Relaxed point defects in Zn2SiO4 (Pbca)

Each is one defect in a periodic cell, named by the atoms that it adds and removes. Nearby atoms may have rearranged, and its site needn't be the most stable one. Unless it was free, the lattice is the bulk crystal's, which may come from another functional.

One interstitial I atom (IO64Si16Zn32, charge -1), loosely relaxed in r2SCAN:
113
Lattice="-6.1083 0 -9.6763 -6.1083 0 9.6763 -6.1083 10.9044 0" pbc="T T T"
Si -11.4 9.546 -8.519
Zn -9.449 7.332 -7.841
O -11.198 8.203 -7.583
O -11.59 10.768 -7.451
O -9.524 5.496 -7.309
Zn -8.717 1.695 -6.937
O -7.008 2.688 -6.874
Si -6.825 4.059 -5.972
Zn -9.96 4.643 -5.572
Zn -11.225 10.2 -5.624
O -13.075 9.86 -5.152
O -8.911 1.564 -5
O -5.514 3.943 -5.012
O -8.093 4.364 -5.005
O -9.608 9.398 -5.029
O -5.197 1.091 -4.622
O -9.994 6.486 -4.562
O -12.591 6.962 -4.588
Zn -7.12 0.898 -4.519
Zn -8.145 6.137 -4.028
Si -9.928 1.192 -3.724
Si -3.895 1.354 -3.663
Si -11.289 6.753 -3.623
Zn -9.438 9.136 -3.06
O -8.365 0.434 -3.031
Zn -11.793 3.615 -2.95
Zn -5.749 3.68 -3.041
Zn -15.51 9.252 -2.959
O -3.588 0.107 -2.665
O -10.142 2.543 -2.728
O -4.073 2.693 -2.713
O -11.072 8.077 -2.653
O -11.562 5.528 -2.568
O -5.448 5.544 -2.575
O -7.207 2.602 -2.36
O -8.5 5.568 -2.195
O -8.052 8.142 -2.099
O -14.125 8.205 -2.049
O -6.151 0.094 -1.941
Zn -6.381 9.249 -1.878
Si -7.449 1.054 -1.799
Zn -8.786 3.671 -1.808
Zn -12.414 9.116 -1.644
Si -8.245 6.807 -1.15
Si -14.343 6.872 -1.094
Zn -10.373 0.555 -0.958
Zn -4.198 0.521 -0.883
Zn -11.175 6.157 -0.777
Zn -5.076 6.357 -0.793
O -8.506 0.943 -0.549
O -2.313 1.112 -0.15
O -11.896 1.455 -0.176
O -13.02 6.549 -0.2
O -6.949 6.561 -0.208
O -9.536 6.937 -0.16
O -15.615 7.076 -0.117
O -8.581 3.98 0.171
O -11.19 4.361 0.213
O -6.575 9.426 0.155
O -16.208 9.815 0.225
O -10.155 9.76 0.242
I -5.855 1.99 0.329
O -2.507 4.001 0.288
O -4.994 4.752 0.376
O -12.725 9.4 0.361
Zn -8.278 10.16 0.667
Zn -13.034 4.769 0.782
Zn -6.917 4.793 0.81
Zn -14.359 10.351 0.75
Si -9.884 4.07 1.145
Si -3.751 4.307 1.307
Si -11.389 9.501 1.293
Zn -11.774 1.731 1.756
Zn -9.446 7.147 1.806
O -10.088 2.691 2.019
O -11.14 8.088 2.115
O -9.65 5.256 2.248
O -3.958 3.054 2.393
O -11.5 10.631 2.463
O -8.531 10.683 2.522
O -12.678 5.26 2.625
O -14.605 10.774 2.644
O -6.669 5.292 2.692
O -8.091 8.122 2.793
O -14.147 8.208 2.831
Zn -5.431 1.697 2.976
Zn -8.778 1.75 3.097
O -7.108 2.735 3.087
Zn -12.525 7.136 3.083
Zn -6.387 7.169 3.112
Si -8.283 9.515 3.643
Si -14.383 9.559 3.721
Si -6.906 4.158 3.848
Zn -9.997 4.793 4.103
Zn -11.279 9.985 4.287
O -9.525 9.394 4.698
O -5.571 4.039 4.778
O -8.189 4.48 4.786
O -13.148 9.819 4.753
O -5.238 1.15 4.907
O -8.706 1.501 5.042
O -10.013 6.555 5.098
O -12.599 6.94 5.064
Zn -7.023 0.75 5.671
Zn -8.164 6.258 5.724
Si -11.31 6.776 6.052
O -10.605 10.812 6.886
O -11.1 8.081 7.036
O -7.014 0.156 7.506
O -8.556 5.654 7.538
O -7.194 2.755 7.659
Zn -8.865 3.772 7.962
Si -7.129 1.379 8.573

One interstitial I atom (IO64Si16Zn32, charge +1), loosely relaxed in r2SCAN:
113
Lattice="-6.1083 0 -9.6763 -6.1083 0 9.6763 -6.1083 10.9044 0" pbc="T T T"
Si -11.381 9.551 -8.564
Zn -9.474 7.329 -7.846
O -11.2 8.23 -7.593
O -11.606 10.789 -7.524
O -9.432 5.524 -7.177
O -7.04 2.762 -6.896
Zn -8.667 1.737 -6.668
Si -6.84 4.099 -5.945
Zn -11.206 10.202 -5.719
Zn -10.009 4.702 -5.444
O -13.056 9.778 -5.23
O -9.582 9.392 -5.122
O -5.531 3.952 -4.996
O -8.119 4.355 -4.97
O -5.189 1.054 -4.683
O -8.752 1.438 -4.727
O -12.679 6.971 -4.582
O -10.047 6.533 -4.525
Zn -7.046 0.666 -4.298
Zn -8.18 6.153 -4.018
Si -3.875 1.343 -3.763
Si -10.076 1.376 -3.794
Si -11.371 6.808 -3.627
Zn -9.461 9.074 -3.187
Zn -5.773 3.658 -3.067
Zn -11.926 3.739 -2.95
O -3.603 0.058 -2.785
O -10.233 2.718 -2.848
O -4.067 2.661 -2.808
O -10.037 0.127 -2.745
O -11.143 8.161 -2.709
O -11.661 5.612 -2.553
O -5.513 5.558 -2.554
O -13.363 10.671 -2.558
O -7.299 2.452 -2.447
O -8.55 5.555 -2.201
O -14.253 8.047 -2.099
O -8.117 8.136 -2.121
Zn -6.452 9.189 -1.853
Zn -8.805 3.654 -1.831
Zn -12.577 9.047 -1.776
Si -7.251 1.05 -1.582
Si -8.334 6.806 -1.172
Si -14.443 6.765 -1.085
Zn -3.895 0.391 -0.95
Zn -10.242 0.619 -0.883
O -5.773 0.965 -0.863
Zn -11.279 6.171 -0.751
Zn -5.18 6.296 -0.76
O -8.372 1.019 -0.423
O -2.196 1.047 -0.239
O -11.806 1.487 -0.204
O -13.121 6.547 -0.158
O -7.033 6.568 -0.211
O -9.622 6.944 -0.182
I -5.531 2.843 -0.073
O -15.725 6.962 -0.105
O -8.673 3.992 0.148
O -6.563 9.419 0.125
O -11.28 4.371 0.206
O -12.676 9.431 0.179
O -16.184 9.799 0.172
O -10.058 9.751 0.248
O -2.556 4.002 0.368
O -5.066 4.767 0.711
Zn -14.341 10.252 0.734
Zn -13.077 4.784 0.845
Zn -8.196 10.167 0.784
Zn -7.254 5.023 0.985
Si -9.973 4.096 1.13
Si -11.389 9.596 1.172
Si -3.675 4.319 1.5
Zn -11.826 1.761 1.753
Zn -9.556 7.222 1.779
O -10.154 2.742 2.037
O -9.683 5.31 2.202
O -11.191 8.282 2.172
O -11.581 10.843 2.219
O -3.95 3.03 2.519
O -14.619 10.818 2.568
O -8.596 10.77 2.578
O -12.659 5.308 2.668
O -8.142 8.204 2.669
O -14.13 8.272 2.685
Zn -5.506 1.787 2.81
O -6.75 5.418 2.763
O -7.122 2.836 2.928
Zn -8.78 1.791 3.004
Zn -12.553 7.184 3.089
Zn -6.436 7.3 3.158
Si -8.314 9.534 3.618
Si -14.374 9.592 3.621
Si -6.96 4.2 3.831
Zn -11.257 10.002 4.017
Zn -10.038 4.82 4.068
O -13.097 9.842 4.603
O -9.566 9.403 4.655
O -5.237 1.154 4.833
O -5.636 4.048 4.764
O -8.253 4.436 4.77
O -8.683 1.49 4.95
O -10.053 6.551 5.118
O -12.647 6.955 5.067
Zn -7.05 0.701 5.583
Zn -8.222 6.198 5.776
Si -11.357 6.79 6.055
Zn -9.438 9.188 6.647
O -11.146 8.131 6.998
O -6.755 0.166 7.413
O -7.204 2.731 7.632
O -8.613 5.518 7.575
Zn -8.9 3.659 8.01
Si -7.001 1.36 8.508

One interstitial I atom (IO64Si16Zn32, charge +3), loosely relaxed in r2SCAN:
113
Lattice="-6.1083 0 -9.6763 -6.1083 0 9.6763 -6.1083 10.9044 0" pbc="T T T"
Si -11.458 9.533 -8.418
Zn -9.56 7.169 -7.86
O -11.233 8.148 -7.573
O -9.795 5.273 -7.494
O -11.626 10.74 -7.319
Zn -8.795 1.811 -6.702
O -6.987 2.723 -6.727
Si -6.951 4.193 -6.026
Zn -10.072 4.749 -5.663
Zn -11.513 10.312 -5.426
O -8.212 4.364 -5.032
O -9.807 9.483 -5.038
O -13.385 9.82 -4.946
O -8.816 1.507 -4.714
O -10.13 6.528 -4.7
O -5.285 1.261 -4.565
O -12.73 6.959 -4.648
Zn -7.052 1.615 -4.018
Zn -8.363 6.192 -4.017
Si -10.096 1.317 -3.725
Si -11.402 6.783 -3.715
Si -3.937 1.428 -3.648
Zn -11.821 3.664 -3.072
Zn -9.505 9.176 -3.115
Zn -14.181 9.746 -3.146
O -11.121 8.104 -2.773
O -15.915 10.857 -2.791
O -3.704 0.146 -2.66
O -10.208 2.558 -2.657
O -11.619 5.546 -2.668
O -4.038 2.723 -2.638
O -5.533 5.303 -2.551
O -12.843 10.89 -2.266
O -7.221 2.533 -2.19
O -8.621 5.545 -2.209
O -8.191 8.123 -2.13
O -14.017 8.195 -1.958
Zn -8.858 3.672 -1.782
Zn -5.549 3.537 -1.712
Zn -6.666 9.208 -1.585
Zn -12.235 8.975 -1.521
Si -7.067 1.175 -1.199
Si -8.342 6.787 -1.172
Si -14.328 6.833 -1.122
Zn -10.246 0.535 -0.885
Zn -11.202 6.065 -0.85
Zn -5.123 6.436 -0.901
Zn -4.034 0.703 -0.827
O -8.381 0.935 -0.313
O -2.212 1.131 -0.256
O -5.735 1.532 -0.311
O -7.002 6.527 -0.281
O -13.01 6.491 -0.227
O -9.619 6.917 -0.17
O -11.788 1.464 -0.118
O -15.615 6.886 -0.126
O -2.535 3.957 0.147
O -5.169 4.334 0.096
O -8.607 3.89 0.183
O -11.233 4.293 0.167
O -16.317 9.8 0.25
O -10.166 9.819 0.158
O -12.744 9.43 0.256
O -6.688 9.428 0.336
Zn -13.088 4.74 0.709
Zn -8.337 10.267 0.714
Zn -7.024 4.867 0.783
Zn -14.472 10.079 0.75
Si -9.933 4.092 1.108
Si -3.854 4.093 1.082
Si -11.417 9.566 1.181
Zn -5.781 1.821 1.673
Zn -11.817 1.694 1.839
Zn -9.551 7.214 1.786
O -4.065 2.721 1.972
O -11.234 8.218 2.095
O -11.631 10.87 2.126
O -10.15 2.809 2.194
O -9.715 5.313 2.181
O -12.879 5.342 2.535
O -8.403 10.884 2.526
O -6.658 5.297 2.615
O -14.71 10.712 2.569
O -7.122 2.726 2.747
O -8.158 8.223 2.722
O -14.34 8.156 2.849
Zn -8.729 1.639 3.005
Zn -12.644 7.225 2.999
Zn -6.494 7.195 3.065
Si -8.382 9.625 3.537
Si -6.875 4.067 3.666
Si -14.588 9.541 3.699
Zn -9.893 4.175 3.775
Zn -11.601 10.45 3.952
O -9.871 9.559 4.205
O -5.587 3.935 4.643
O -8.196 4.348 4.615
O -11.654 4.377 4.635
O -13.316 9.862 4.677
O -8.785 1.562 5.006
O -12.738 6.756 5.036
O -5.351 1.136 5.106
O -10.197 6.609 5.241
Si -11.596 5.764 5.605
Zn -8.205 6.061 5.617
Zn -7.203 0.716 5.737
I -10.479 8.585 6.02
O -8.551 5.655 7.447
O -6.698 0.14 7.516
O -7.097 2.692 7.567
O -11.268 8.08 7.65
Zn -8.689 3.772 7.85
Si -6.966 1.384 8.56

One interstitial I atom (IO64Si16Zn32, charge +5), loosely relaxed in r2SCAN:
113
Lattice="-6.1083 0 -9.6763 -6.1083 0 9.6763 -6.1083 10.9044 0" pbc="T T T"
Si -11.415 9.538 -8.437
Zn -9.649 7.113 -7.813
O -9.841 5.229 -7.489
O -11.233 8.181 -7.53
O -11.624 10.748 -7.349
O -6.98 2.796 -6.801
Zn -8.682 1.907 -6.631
Si -6.977 4.266 -6.086
Zn -10.172 4.739 -5.647
Zn -11.257 10.21 -5.509
O -8.249 4.502 -5.132
O -9.595 9.355 -4.988
O -13.143 9.91 -4.975
O -8.728 1.523 -4.669
O -10.235 6.543 -4.713
O -5.166 1.16 -4.632
O -12.812 7.014 -4.627
O -6.594 6.76 -4.331
Zn -6.991 0.904 -4.014
Zn -8.487 6.176 -4.045
Si -3.862 1.37 -3.672
Si -11.478 6.862 -3.701
Si -9.984 1.518 -3.616
Zn -11.885 3.796 -3.018
Zn -9.494 9.181 -3.009
O -10.175 2.895 -2.791
O -11.161 8.184 -2.782
Zn -15.144 9.546 -2.836
O -4.008 2.717 -2.737
O -3.708 0.134 -2.616
O -11.716 5.67 -2.61
O -9.763 0.343 -2.512
O -5.449 5.203 -2.441
O -8.567 5.633 -2.216
O -13.079 10.875 -2.234
O -7.24 2.529 -2.105
O -8.092 8.191 -2.093
O -14.19 8.181 -1.981
Zn -8.759 3.752 -1.806
Zn -5.519 3.368 -1.672
Zn -12.433 9.108 -1.719
Zn -6.578 9.312 -1.642
Si -7.105 1.19 -1.151
Si -8.299 6.851 -1.16
Si -14.428 6.821 -1.108
Zn -3.939 0.7 -0.788
Zn -11.197 6.117 -0.826
Zn -5.156 6.233 -0.784
Zn -10.148 0.713 -0.649
O -5.687 1.465 -0.334
O -6.975 6.556 -0.247
O -9.596 6.969 -0.179
O -8.277 0.992 -0.058
O -2.141 1.132 -0.142
O -11.764 1.531 -0.057
O -13.115 6.517 -0.131
O -15.739 6.937 -0.145
O -2.599 3.948 0.127
O -11.219 4.331 0.141
O -5.215 4.254 0.149
O -8.61 3.925 0.166
O -12.679 9.347 0.234
O -10.065 9.876 0.232
O -6.634 9.443 0.294
O -16.241 9.803 0.268
Zn -13.074 4.482 0.633
Zn -7.06 4.857 0.823
Zn -14.382 10.083 0.807
Zn -8.255 10.288 0.868
Si -3.882 4.023 1.116
Si -9.925 4.102 1.095
Si -11.356 9.592 1.161
Zn -5.846 1.817 1.619
Zn -12.794 7.163 1.777
Zn -9.477 7.203 1.772
Zn -11.769 1.712 1.905
O -4.059 2.645 2.007
O -11.167 8.224 2.071
O -10.114 2.815 2.191
O -9.727 5.321 2.172
O -11.684 10.833 2.176
O -12.823 5.336 2.422
O -6.694 5.305 2.643
O -7.134 2.732 2.744
O -14.531 10.631 2.678
O -14.249 8.026 2.786
O -8.168 8.218 2.819
O -8.737 10.791 2.755
Zn -8.699 1.591 3.022
Zn -6.481 7.18 3.097
Zn -4.49 0.153 3.68
Si -6.936 4.067 3.687
Si -14.435 9.375 3.693
Zn -9.935 4.189 3.76
Si -8.27 9.542 3.751
O -8.259 4.344 4.633
O -11.724 4.374 4.637
O -5.667 3.942 4.683
O -9.609 9.438 4.792
O -13.092 9.546 4.753
I -11.478 8.303 4.927
O -8.652 1.429 5.027
O -5.181 1.15 5.122
O -10.259 6.543 5.217
Zn -8.271 6.09 5.618
Zn -6.993 0.734 5.676
Si -11.53 5.606 5.717
O -11.271 8.687 6.679
O -6.705 0.243 7.514
O -8.564 5.642 7.468
O -7.07 2.79 7.693
Zn -8.736 3.755 7.811
Si -6.938 1.437 8.612

One interstitial I atom (IO64Si16Zn32, atomic moments summing to 0.8 μB), loosely relaxed in r2SCAN:
113
Lattice="-6.1083 0 -9.6763 -6.1083 0 9.6763 -6.1083 10.9044 0" pbc="T T T"
Si -11.379 9.54 -8.521
Zn -9.448 7.295 -7.834
O -11.176 8.201 -7.583
O -11.58 10.762 -7.455
O -9.612 5.447 -7.323
Zn -8.72 1.667 -6.945
O -7.031 2.685 -6.878
Si -6.852 4.067 -5.986
Zn -11.229 10.194 -5.625
Zn -9.988 4.693 -5.544
O -13.075 9.863 -5.146
O -8.936 1.569 -5
O -5.535 3.946 -5.034
O -8.122 4.377 -5.022
O -9.609 9.396 -5.037
Zn -7.133 0.925 -4.583
O -5.21 1.091 -4.619
O -12.6 6.97 -4.571
O -10.004 6.513 -4.549
Zn -8.146 6.152 -4.026
Si -9.941 1.188 -3.718
Si -3.898 1.359 -3.679
Si -11.3 6.774 -3.603
O -8.321 0.41 -3.052
Zn -5.751 3.679 -3.074
Zn -9.435 9.126 -3.075
Zn -15.52 9.236 -2.953
Zn -11.779 3.622 -2.947
O -3.595 0.102 -2.688
O -10.132 2.539 -2.719
O -4.069 2.698 -2.729
O -11.554 5.537 -2.56
O -5.446 5.534 -2.585
O -11.093 8.105 -2.64
O -7.218 2.621 -2.375
O -8.503 5.582 -2.194
O -8.053 8.156 -2.093
O -14.136 8.239 -1.988
O -6.126 0.172 -1.789
Si -7.469 1.079 -1.836
Zn -8.795 3.693 -1.81
Zn -12.407 9.138 -1.599
Si -8.251 6.821 -1.15
Si -14.354 6.87 -1.087
Zn -4.055 0.51 -0.882
Zn -10.327 0.583 -0.927
Zn -11.184 6.163 -0.76
Zn -5.094 6.295 -0.801
O -8.436 0.973 -0.522
O -11.863 1.466 -0.171
O -13.033 6.555 -0.187
O -6.947 6.565 -0.21
O -9.536 6.942 -0.151
O -2.263 1.114 -0.122
O -15.647 6.995 -0.109
O -6.546 9.417 0.147
I -5.771 2.038 0.248
O -8.586 3.97 0.173
O -11.201 4.36 0.211
O -16.187 9.812 0.218
O -2.538 4.012 0.26
O -10.127 9.775 0.262
O -5.078 4.598 0.367
O -12.7 9.423 0.382
Zn -8.233 10.136 0.689
Zn -13.051 4.759 0.762
Zn -14.361 10.313 0.756
Zn -7.009 4.878 0.864
Si -9.897 4.065 1.142
Si -3.776 4.254 1.291
Si -11.363 9.527 1.311
Zn -11.78 1.726 1.768
Zn -9.451 7.152 1.818
O -10.097 2.692 2.024
O -9.65 5.256 2.239
O -11.126 8.128 2.154
O -4.003 2.95 2.295
O -11.493 10.682 2.456
O -8.532 10.665 2.529
O -12.715 5.265 2.606
O -14.594 10.773 2.638
O -6.656 5.323 2.713
O -8.087 8.114 2.805
O -14.155 8.198 2.817
Zn -5.455 1.692 3.039
O -7.101 2.756 3.018
Zn -8.776 1.749 3.083
Zn -12.524 7.136 3.076
Zn -6.366 7.205 3.141
Si -8.284 9.504 3.657
Si -14.387 9.551 3.71
Si -6.906 4.158 3.834
Zn -10.007 4.784 4.091
Zn -11.284 9.97 4.277
O -9.531 9.398 4.708
O -13.149 9.807 4.74
O -5.573 4.01 4.765
O -8.194 4.458 4.769
O -5.255 1.129 4.94
O -8.708 1.503 5.026
O -10.017 6.546 5.083
O -12.6 6.936 5.057
Zn -7.048 0.726 5.679
Zn -8.172 6.244 5.697
Si -11.309 6.772 6.042
O -10.569 10.823 6.929
O -11.097 8.073 7.027
O -7.005 0.156 7.514
O -8.543 5.669 7.519
O -7.177 2.757 7.662
Zn -12.474 9.247 7.795
Zn -8.842 3.783 7.912
Si -7.092 1.384 8.577

One interstitial I atom (IO64Si16Zn32, charge +2, atomic moments summing to 0.8 μB), loosely relaxed in r2SCAN:
113
Lattice="-6.1083 0 -9.6763 -6.1083 0 9.6763 -6.1083 10.9044 0" pbc="T T T"
Si -11.446 9.539 -8.383
Zn -9.533 7.184 -7.88
O -11.22 8.145 -7.553
O -9.812 5.287 -7.526
O -11.622 10.74 -7.28
O -7.057 2.712 -6.822
Zn -8.835 1.806 -6.713
Si -6.989 4.144 -6.051
Zn -10.095 4.784 -5.693
Zn -11.534 10.268 -5.393
O -8.27 4.367 -5.092
O -5.66 4.18 -5.017
O -9.802 9.465 -5.039
O -13.414 9.813 -4.891
O -8.81 1.556 -4.735
O -10.117 6.543 -4.692
O -12.728 6.943 -4.665
O -5.286 1.21 -4.551
Zn -8.325 6.166 -4.059
Zn -7.057 1.53 -4.001
Si -10.063 1.416 -3.697
Si -3.935 1.411 -3.65
Si -11.403 6.802 -3.724
Zn -11.867 3.714 -3.105
Zn -9.5 9.175 -3.12
Zn -14.334 9.765 -3.107
O -11.136 8.134 -2.795
O -9.667 0.197 -2.665
O -10.212 2.727 -2.732
O -4.032 2.714 -2.65
O -11.625 5.579 -2.667
O -3.697 0.14 -2.645
O -5.5 5.303 -2.575
O -12.878 10.889 -2.259
O -7.223 2.526 -2.186
O -8.596 5.579 -2.234
O -8.192 8.157 -2.115
O -14.032 8.222 -1.941
Zn -8.84 3.71 -1.814
Zn -5.548 3.537 -1.736
Zn -12.263 9.023 -1.561
Zn -6.709 9.264 -1.529
Si -7.065 1.18 -1.186
Si -8.342 6.807 -1.182
Si -14.333 6.843 -1.134
Zn -5.137 6.431 -0.921
Zn -10.211 0.562 -0.815
Zn -4.004 0.702 -0.819
Zn -11.215 6.081 -0.842
O -5.706 1.53 -0.332
O -7.018 6.529 -0.273
O -8.329 0.958 -0.225
O -2.196 1.153 -0.221
O -13.023 6.493 -0.226
O -9.626 6.936 -0.191
O -11.775 1.482 -0.104
O -15.618 6.877 -0.136
O -8.614 3.867 0.146
O -2.55 3.976 0.118
O -5.186 4.345 0.073
O -11.238 4.299 0.152
O -10.144 9.831 0.185
O -12.721 9.426 0.254
O -16.297 9.818 0.3
O -6.688 9.447 0.392
Zn -13.095 4.735 0.705
Zn -7.048 4.856 0.769
Zn -14.436 10.087 0.783
Zn -8.331 10.292 0.762
Si -9.935 4.07 1.084
Si -3.868 4.101 1.055
Si -11.403 9.556 1.192
Zn -5.784 1.791 1.645
Zn -9.533 7.213 1.776
Zn -11.813 1.691 1.865
O -4.081 2.724 1.933
O -9.665 5.308 2.114
O -11.22 8.2 2.091
O -11.632 10.851 2.148
O -10.16 2.813 2.177
O -12.853 5.318 2.536
O -6.665 5.27 2.602
O -14.714 10.725 2.589
O -8.424 10.868 2.574
O -7.111 2.693 2.71
O -8.159 8.215 2.752
O -14.314 8.16 2.852
Zn -8.761 1.669 3.016
Zn -12.612 7.204 3.028
Zn -6.495 7.169 3.051
Si -6.858 4.022 3.643
Si -8.405 9.605 3.585
Si -14.579 9.547 3.705
Zn -9.882 4.357 3.799
Zn -11.57 10.477 3.993
O -9.886 9.546 4.25
O -5.559 3.911 4.606
O -8.138 4.243 4.625
O -13.31 9.871 4.681
O -10.105 6.095 4.929
O -8.782 1.521 5.01
O -12.672 6.668 5.013
O -5.326 1.146 5.159
Si -11.532 5.623 5.534
Zn -8.232 6.048 5.559
Zn -7.186 0.717 5.747
I -10.645 8.608 6.083
O -8.536 5.681 7.419
O -6.715 0.174 7.538
O -7.096 2.729 7.594
Zn -8.702 3.806 7.813
O -11.301 8.156 7.806
Si -6.959 1.419 8.579

One interstitial I atom (IO64Si16Zn32, charge +4, atomic moments summing to 0.8 μB), loosely relaxed in r2SCAN:
113
Lattice="-6.1083 0 -9.6763 -6.1083 0 9.6763 -6.1083 10.9044 0" pbc="T T T"
Si -11.415 9.544 -8.495
Zn -9.663 7.107 -7.837
O -11.237 8.193 -7.575
O -9.852 5.229 -7.493
O -11.644 10.774 -7.433
O -6.991 2.792 -6.811
Zn -8.689 1.909 -6.589
Si -6.978 4.249 -6.046
Zn -10.165 4.734 -5.645
Zn -11.239 10.287 -5.601
O -8.285 4.442 -5.127
O -5.655 4.359 -4.996
O -9.701 9.309 -5.028
O -13.058 9.928 -5.033
O -10.223 6.518 -4.687
O -5.143 1.183 -4.645
O -8.694 1.51 -4.642
O -12.807 6.985 -4.632
O -6.643 6.756 -4.363
Zn -6.968 0.836 -4.015
Zn -8.442 6.174 -4.049
Si -3.846 1.372 -3.676
Si -11.482 6.827 -3.694
Si -9.942 1.467 -3.586
Zn -9.549 9.157 -3.051
Zn -11.864 3.754 -3.029
O -11.192 8.144 -2.756
O -3.982 2.699 -2.712
O -10.168 2.834 -2.749
Zn -15.439 9.366 -2.7
O -3.665 0.124 -2.633
O -11.714 5.628 -2.609
O -9.676 0.306 -2.482
O -5.434 5.273 -2.473
O -6.799 0.051 -2.222
O -8.628 5.631 -2.205
O -8.15 8.195 -2.086
O -7.222 2.588 -2.043
O -14.214 8.189 -1.911
Zn -5.506 3.45 -1.761
Zn -8.774 3.758 -1.784
Zn -12.488 9.135 -1.771
Zn -6.619 9.297 -1.696
Si -8.341 6.851 -1.161
Si -7.027 1.233 -1.132
Si -14.421 6.799 -1.078
Zn -3.903 0.703 -0.805
Zn -11.224 6.111 -0.824
Zn -5.191 6.256 -0.808
Zn -10.086 0.76 -0.638
O -5.622 1.492 -0.302
O -7.013 6.555 -0.249
O -15.758 6.91 -0.15
O -9.631 6.98 -0.17
O -8.215 0.99 -0.057
O -2.1 1.11 -0.134
O -11.726 1.543 -0.081
O -13.121 6.512 -0.085
O -2.601 3.936 0.13
O -5.216 4.263 0.134
O -8.624 3.927 0.192
O -11.229 4.339 0.174
O -12.676 9.343 0.216
O -6.638 9.444 0.246
O -16.229 9.802 0.218
O -10.051 9.901 0.265
Zn -13.086 4.474 0.674
Zn -7.055 4.847 0.823
Zn -14.371 10.084 0.812
Zn -8.238 10.284 0.915
Si -3.891 4.023 1.109
Si -9.931 4.121 1.129
Si -11.368 9.606 1.147
Zn -5.845 1.829 1.617
Zn -12.793 7.153 1.84
Zn -9.458 7.231 1.773
Zn -11.765 1.758 1.876
O -4.052 2.646 2.016
O -11.167 8.245 2.075
O -10.128 2.849 2.219
O -9.717 5.361 2.171
O -11.739 10.835 2.168
O -12.852 5.326 2.453
O -6.677 5.287 2.648
O -7.13 2.718 2.743
O -14.285 8.069 2.731
O -8.098 8.25 2.75
O -14.637 10.649 2.674
O -8.801 10.751 2.833
Zn -8.735 1.633 3.032
Zn -6.451 7.167 3.092
Zn -4.513 0.154 3.656
Si -6.925 4.048 3.694
Si -14.523 9.381 3.681
Zn -9.953 4.378 3.83
Si -8.225 9.497 3.789
O -8.23 4.313 4.644
O -5.643 3.894 4.674
I -11.461 8.603 4.782
O -13.27 9.565 4.8
O -9.401 9.19 4.922
O -8.639 1.434 5.024
O -10.191 6.395 5.109
O -5.144 1.09 5.154
Zn -8.309 6.111 5.612
Zn -7.001 0.695 5.656
Si -11.55 5.706 5.669
O -11.289 8.725 6.634
O -6.673 0.24 7.498
O -8.508 5.637 7.482
O -7.059 2.777 7.693
Zn -8.707 3.76 7.801
Si -6.909 1.423 8.603
